Relaxed structures: R-3m KDyS2(0001) on Pm-3m BaSnO3(100)

6 cells of KDyS2(0001) on 5 of BaSnO3(100), with [11-20] along [010]; the film is strained by +2.6% and −1.3% in the plane and −0.3% along its normal. The learned potential PET-MAD placed the film on the substrate, for up to three pairs of terminations. DFT then relaxed up to 6 Å on each side of the interface, with the rest of the substrate held and the rest of the film rigid, and the same atoms of each slab alone.

The interface (25 Ba, 18 Dy, 18 K, 75 O, 36 S and 25 Sn atoms), relaxed in r2SCAN+rVV10:
197
Lattice="4.1233 0 0 0 20.6164 0 0 0 56" pbc="T T F"
O 2.059 2.06 7.096
O 2.059 6.183 7.096
O 2.059 10.307 7.096
O 2.059 14.43 7.096
O 2.059 18.553 7.096
Ba 0.001 -0.001 7.22
Ba 0.001 4.122 7.22
Ba 0.001 8.245 7.22
Ba 0.001 12.369 7.22
Ba 0.001 16.492 7.22
Sn 2.061 2.059 9.135
Sn 2.061 6.183 9.135
Sn 2.061 10.306 9.135
Sn 2.061 14.429 9.135
Sn 2.061 18.552 9.135
O 2.062 -0.002 9.156
O 0 2.06 9.156
O 2.062 4.122 9.156
O 0 6.183 9.156
O 2.062 8.245 9.156
O 0 10.307 9.156
O 2.062 12.368 9.156
O 0 14.43 9.156
O 2.062 16.491 9.156
O 0 18.553 9.156
O 2.061 2.062 11.206
Ba 4.121 4.12 11.235
O 2.061 6.185 11.206
Ba 4.121 8.244 11.235
O 2.061 10.309 11.206
Ba 4.121 12.367 11.235
O 2.061 14.432 11.206
Ba 4.121 16.49 11.235
O 2.061 18.555 11.206
Ba 4.121 20.614 11.235
O 2.062 0 13.269
O 0 2.062 13.269
Sn 2.062 2.062 13.269
O 2.062 4.123 13.269
O 0 6.185 13.269
Sn 2.062 6.185 13.269
O 2.062 8.246 13.269
O 0 10.308 13.269
Sn 2.062 10.308 13.269
O 2.062 12.37 13.269
O 0 14.431 13.269
Sn 2.062 14.431 13.269
O 2.062 16.493 13.269
O 0 18.555 13.269
Sn 2.062 18.555 13.269
Ba 0 0 15.331
O 2.062 2.062 15.331
Ba 0 4.123 15.331
O 2.062 6.185 15.331
Ba 0 8.246 15.331
O 2.062 10.308 15.331
Ba 0 12.37 15.331
O 2.062 14.431 15.331
Ba 0 16.493 15.331
O 2.062 18.555 15.331
O 2.062 0 17.392
O 0 2.062 17.392
Sn 2.062 2.062 17.392
O 2.062 4.123 17.392
O 0 6.185 17.392
Sn 2.062 6.185 17.392
O 2.062 8.246 17.392
O 0 10.308 17.392
Sn 2.062 10.308 17.392
O 2.062 12.37 17.392
O 0 14.431 17.392
Sn 2.062 14.431 17.392
O 2.062 16.493 17.392
O 0 18.555 17.392
Sn 2.062 18.555 17.392
Ba 0 0 19.454
O 2.062 2.062 19.454
Ba 0 4.123 19.454
O 2.062 6.185 19.454
Ba 0 8.246 19.454
O 2.062 10.308 19.454
Ba 0 12.37 19.454
O 2.062 14.431 19.454
Ba 0 16.493 19.454
O 2.062 18.555 19.454
O 2.062 0.004 21.525
O 0 2.064 21.532
Sn 2.062 2.063 21.509
O 2.062 4.123 21.532
O 0 6.183 21.53
Sn 2.062 6.19 21.517
O 2.062 8.251 21.541
O 0 10.303 21.527
Sn 2.062 10.314 21.515
O 2.062 12.37 21.501
O 0 14.438 21.512
Sn 2.062 14.429 21.504
O 2.062 16.495 21.53
O 0 18.563 21.523
Sn 2.062 18.555 21.513
O 2.062 2.057 23.583
Ba 0.001 4.146 23.605
O 2.062 6.15 23.586
Ba 0.001 8.267 23.618
O 2.062 10.369 23.588
Ba 0.001 12.373 23.603
O 2.062 14.385 23.561
Ba 0.001 16.494 23.593
O 2.062 18.598 23.581
Ba 0.001 20.59 23.599
O 2.063 8.275 25.532
O 2.063 16.483 25.511
Sn 2.063 2.05 25.596
Sn 2.063 6.242 25.625
Sn 2.063 10.307 25.629
O 0.001 14.398 25.607
Sn 2.063 14.469 25.584
Sn 2.063 18.499 25.628
O 0.001 18.575 25.625
O 0.001 2.049 25.73
O 2.063 4.128 25.745
O 0.001 6.147 25.66
O 0.001 10.394 25.666
O 2.063 20.596 25.747
O 2.063 12.399 25.776
K 0.002 4.173 27.591
K 0.002 12.537 27.633
K 0.002 20.42 27.598
S 2.064 18.973 29.448
S 0.003 15.382 29.55
S 0.003 1.849 29.711
S 2.065 5.181 29.683
S 0.004 8.669 29.656
S 2.065 11.968 29.745
Dy 0.003 17.753 30.881
Dy 2.065 7.549 31.007
Dy 2.065 14.365 31.034
Dy 2.065 0.638 31.069
Dy 0.003 4.117 31.199
Dy 0.003 10.889 31.182
S 2.065 16.721 32.446
S 0.003 20.06 32.483
S 2.065 2.925 32.621
S 0.004 6.428 32.584
S 2.065 9.783 32.647
S 0.003 13.268 32.588
K 0.003 1.832 34.703
K 2.065 5.268 34.703
K 0.003 8.704 34.703
K 2.065 12.14 34.703
K 0.003 15.576 34.703
K 2.065 19.012 34.703
S 2.064 0.675 36.856
S 0.002 4.111 36.856
S 2.064 7.547 36.856
S 0.002 10.983 36.856
S 2.064 14.419 36.856
S 0.002 17.855 36.856
Dy 2.065 2.978 38.328
Dy 0.004 6.414 38.328
Dy 2.065 9.85 38.328
Dy 0.004 13.286 38.328
Dy 2.065 16.722 38.328
Dy 0.004 20.158 38.328
S 0.004 1.842 39.802
S 2.065 5.278 39.802
S 0.004 8.714 39.802
S 2.065 12.15 39.802
S 0.004 15.586 39.802
S 2.065 19.023 39.802
K 2.065 0.687 41.952
K 0.003 4.123 41.952
K 2.065 7.559 41.952
K 0.003 10.995 41.952
K 2.065 14.431 41.952
K 0.003 17.867 41.952
S 2.063 2.984 44.081
S 0.001 6.453 44.083
S 2.063 9.857 44.081
S 0.001 13.325 44.083
S 2.063 16.729 44.081
S 0.001 20.197 44.083
Dy 2.062 5.285 45.548
Dy 2.062 12.157 45.548
Dy 2.062 19.029 45.548
Dy 0 1.888 45.581
Dy 0 8.76 45.581
Dy 0 15.632 45.581
S 0.004 4.183 47.022
S 0.004 11.055 47.022
S 0.004 17.927 47.022
S 2.064 0.739 47.059
S 2.064 7.611 47.059
S 2.064 14.483 47.059
K 0.004 6.479 48.891
K 0.004 13.351 48.891
K 0.004 20.223 48.891

The strained slab of R-3m KDyS2(0001) alone (18 Dy, 18 K and 36 S atoms), relaxed in r2SCAN+rVV10:
72
Lattice="4.1233 0 0 0 20.6164 0 0 0 34.56" pbc="T T F"
K 0.005 6.344 6.748
K 0.006 13.216 6.748
K 0.006 20.089 6.748
S 2.066 5.215 8.549
S 2.067 12.087 8.549
S 2.067 18.959 8.548
S 0.005 1.777 8.578
S 0.005 8.649 8.578
S 0.005 15.521 8.577
Dy 2.067 0.674 10.049
Dy 0.005 4.064 10.027
Dy 2.067 7.546 10.048
Dy 0.005 10.936 10.027
Dy 2.067 14.418 10.048
Dy 0.006 17.808 10.026
S 2.066 2.976 11.511
S 0.005 6.384 11.509
S 2.067 9.848 11.511
S 0.005 13.256 11.509
S 2.067 16.72 11.51
S 0.005 20.128 11.509
K 0.004 1.847 13.655
K 2.066 5.283 13.655
K 0.004 8.719 13.655
K 2.066 12.155 13.655
K 0.004 15.591 13.655
K 2.066 19.027 13.655
S 2.065 0.69 15.809
S 0.003 4.126 15.809
S 2.065 7.562 15.809
S 0.003 10.998 15.809
S 2.065 14.434 15.809
S 0.003 17.87 15.809
Dy 2.066 2.993 17.281
Dy 0.004 6.428 17.281
Dy 2.066 9.865 17.281
Dy 0.004 13.301 17.281
Dy 2.066 16.737 17.281
Dy 0.004 20.173 17.281
S 0.004 1.857 18.754
S 2.066 5.293 18.754
S 0.004 8.729 18.754
S 2.066 12.165 18.754
S 0.004 15.601 18.754
S 2.066 19.037 18.754
K 2.066 0.702 20.905
K 0.004 4.138 20.905
K 2.066 7.574 20.905
K 0.004 11.01 20.905
K 2.066 14.446 20.905
K 0.004 17.882 20.905
S 2.064 2.999 23.034
S 0.002 6.468 23.036
S 2.064 9.871 23.034
S 0.002 13.34 23.036
S 2.064 16.744 23.034
S 0.002 20.212 23.036
Dy 0.001 1.903 24.534
Dy 2.062 5.3 24.501
Dy 0.001 8.775 24.534
Dy 2.062 12.172 24.501
Dy 0.001 15.647 24.534
Dy 2.062 19.044 24.501
S 2.065 0.754 26.012
S 0.005 4.198 25.975
S 2.065 7.626 26.012
S 0.005 11.07 25.975
S 2.065 14.498 26.012
S 0.005 17.942 25.975
K 0.005 6.494 27.844
K 0.005 13.366 27.844
K 0.005 20.238 27.844

The interface (25 Ba, 18 Dy, 18 K, 75 O, 36 S and 25 Sn atoms), relaxed in r2SCAN+rVV10:
197
Lattice="4.1233 0 0 0 20.6164 0 0 0 56" pbc="T T F"
O 2.064 -0.002 6.996
Sn 2.06 2.06 7.014
O 4.122 2.059 6.996
O 2.064 4.122 6.996
Sn 2.06 6.184 7.014
O 4.122 6.182 6.996
O 2.064 8.245 6.996
Sn 2.06 10.307 7.014
O 4.122 10.306 6.996
O 2.064 12.368 6.996
Sn 2.06 14.43 7.014
O 4.122 14.429 6.996
O 2.064 16.491 6.996
Sn 2.06 18.553 7.014
O 4.122 18.552 6.996
O 2.062 2.061 9.04
Ba 4.122 4.12 8.987
O 2.062 6.184 9.04
Ba 4.122 8.243 8.987
O 2.062 10.307 9.04
Ba 4.122 12.366 8.987
O 2.062 14.43 9.04
Ba 4.122 16.49 8.987
O 2.062 18.554 9.04
Ba 4.122 20.613 8.987
O 2.064 -0.002 11.097
O 0.001 2.061 11.096
Sn 2.062 2.06 11.102
O 2.064 4.122 11.097
O 0.001 6.184 11.096
Sn 2.062 6.183 11.102
O 2.064 8.245 11.097
O 0.001 10.308 11.096
Sn 2.062 10.306 11.102
O 2.064 12.368 11.097
O 0.001 14.431 11.096
Sn 2.062 14.43 11.102
O 2.064 16.491 11.097
O 0.001 18.554 11.096
Sn 2.062 18.553 11.102
Ba 0 0 13.157
O 2.062 2.062 13.157
Ba 0 4.123 13.157
O 2.062 6.185 13.157
Ba 0 8.246 13.157
O 2.062 10.308 13.157
Ba 0 12.37 13.157
O 2.062 14.431 13.157
Ba 0 16.493 13.157
O 2.062 18.555 13.157
O 2.062 0 15.219
O 0 2.062 15.219
Sn 2.062 2.062 15.219
O 2.062 4.123 15.219
O 0 6.185 15.219
Sn 2.062 6.185 15.219
O 2.062 8.246 15.219
O 0 10.308 15.219
Sn 2.062 10.308 15.219
O 2.062 12.37 15.219
O 0 14.431 15.219
Sn 2.062 14.431 15.219
O 2.062 16.493 15.219
O 0 18.555 15.219
Sn 2.062 18.555 15.219
Ba 0 0 17.28
O 2.062 2.062 17.28
Ba 0 4.123 17.28
O 2.062 6.185 17.28
Ba 0 8.246 17.28
O 2.062 10.308 17.28
Ba 0 12.37 17.28
O 2.062 14.431 17.28
Ba 0 16.493 17.28
O 2.062 18.555 17.28
O 2.062 0 19.342
O 0 2.062 19.342
Sn 2.062 2.062 19.342
O 2.062 4.123 19.342
O 0 6.185 19.342
Sn 2.062 6.185 19.342
O 2.062 8.246 19.342
O 0 10.308 19.342
Sn 2.062 10.308 19.342
O 2.062 12.37 19.342
O 0 14.431 19.342
Sn 2.062 14.431 19.342
O 2.062 16.493 19.342
O 0 18.555 19.342
Sn 2.062 18.555 19.342
Ba 0 0.018 21.37
O 2.062 2.095 21.414
Ba 0 4.122 21.404
O 2.062 6.152 21.413
Ba 0 8.232 21.365
O 2.062 10.324 21.386
Ba 0 12.39 21.384
O 2.062 14.432 21.41
Ba 0 16.474 21.384
O 2.062 18.542 21.387
O 2.062 0.003 23.4
O 2.062 8.246 23.39
O 0 10.315 23.416
Sn 2.062 10.318 23.434
O 0 18.549 23.422
Sn 2.062 18.549 23.434
O 0 2.066 23.481
Sn 2.062 2.067 23.504
O 0 6.184 23.48
Sn 2.062 6.181 23.501
O 2.062 12.373 23.476
O 0 14.433 23.479
Sn 2.062 14.434 23.503
O 2.062 16.494 23.476
O 2.062 4.127 23.561
Ba 0 8.321 25.292
Ba 0 20.527 25.318
Ba 0 12.287 25.441
Ba 0 16.589 25.447
O 2.062 1.99 25.542
Ba 0.001 4.132 25.533
O 2.062 6.278 25.545
O 2.062 10.261 25.459
O 2.062 14.431 25.535
O 2.062 18.599 25.459
K 2.062 0.928 27.93
K 2.062 7.456 27.964
K 2.062 14.426 28.024
S 2.062 16.815 29.713
S 0.001 20.282 29.67
S 2.062 3.147 29.759
S 0.001 6.471 29.794
S 2.062 9.911 29.762
S 0.001 13.312 29.767
Dy 2.062 19.115 31.142
Dy 0.001 1.982 31.208
Dy 0.001 8.83 31.227
Dy 2.062 12.191 31.233
Dy 0.001 15.705 31.207
Dy 2.062 5.372 31.276
S 2.062 0.808 32.65
S 0.001 18.023 32.641
S 0.001 4.246 32.728
S 2.062 7.687 32.72
S 0.001 11.119 32.719
S 2.062 14.554 32.673
K 2.062 3.138 34.831
K 0.001 6.574 34.831
K 2.062 10.01 34.831
K 0.001 13.446 34.831
K 2.062 16.882 34.831
K 0.001 20.318 34.831
S 0 1.981 36.984
S 2.061 5.417 36.984
S 0 8.853 36.984
S 2.061 12.289 36.984
S 0 15.725 36.984
S 2.061 19.162 36.984
Dy 2.063 0.848 38.456
Dy 0.001 4.284 38.456
Dy 2.063 7.72 38.456
Dy 0.001 11.156 38.456
Dy 2.063 14.592 38.456
Dy 0.001 18.028 38.456
S 2.062 3.148 39.93
S 0.001 6.584 39.93
S 2.062 10.02 39.93
S 0.001 13.456 39.93
S 2.062 16.893 39.93
S 0.001 20.329 39.93
K 0.001 1.993 42.08
K 2.062 5.429 42.08
K 0.001 8.865 42.08
K 2.062 12.301 42.08
K 0.001 15.737 42.08
K 2.062 19.173 42.08
S 2.06 0.887 44.211
S 4.122 4.29 44.209
S 2.06 7.759 44.211
S 4.122 11.163 44.209
S 2.06 14.631 44.211
S 4.122 18.035 44.209
Dy 2.059 3.194 45.709
Dy 4.121 6.591 45.676
Dy 2.059 10.066 45.709
Dy 4.121 13.463 45.676
Dy 2.059 16.938 45.709
Dy 4.121 20.336 45.676
S 4.123 2.045 47.187
S 2.063 5.489 47.15
S 4.123 8.917 47.187
S 2.063 12.361 47.15
S 4.123 15.789 47.187
S 2.063 19.234 47.15
K 2.063 0.913 49.019
K 2.063 7.785 49.019
K 2.063 14.657 49.019
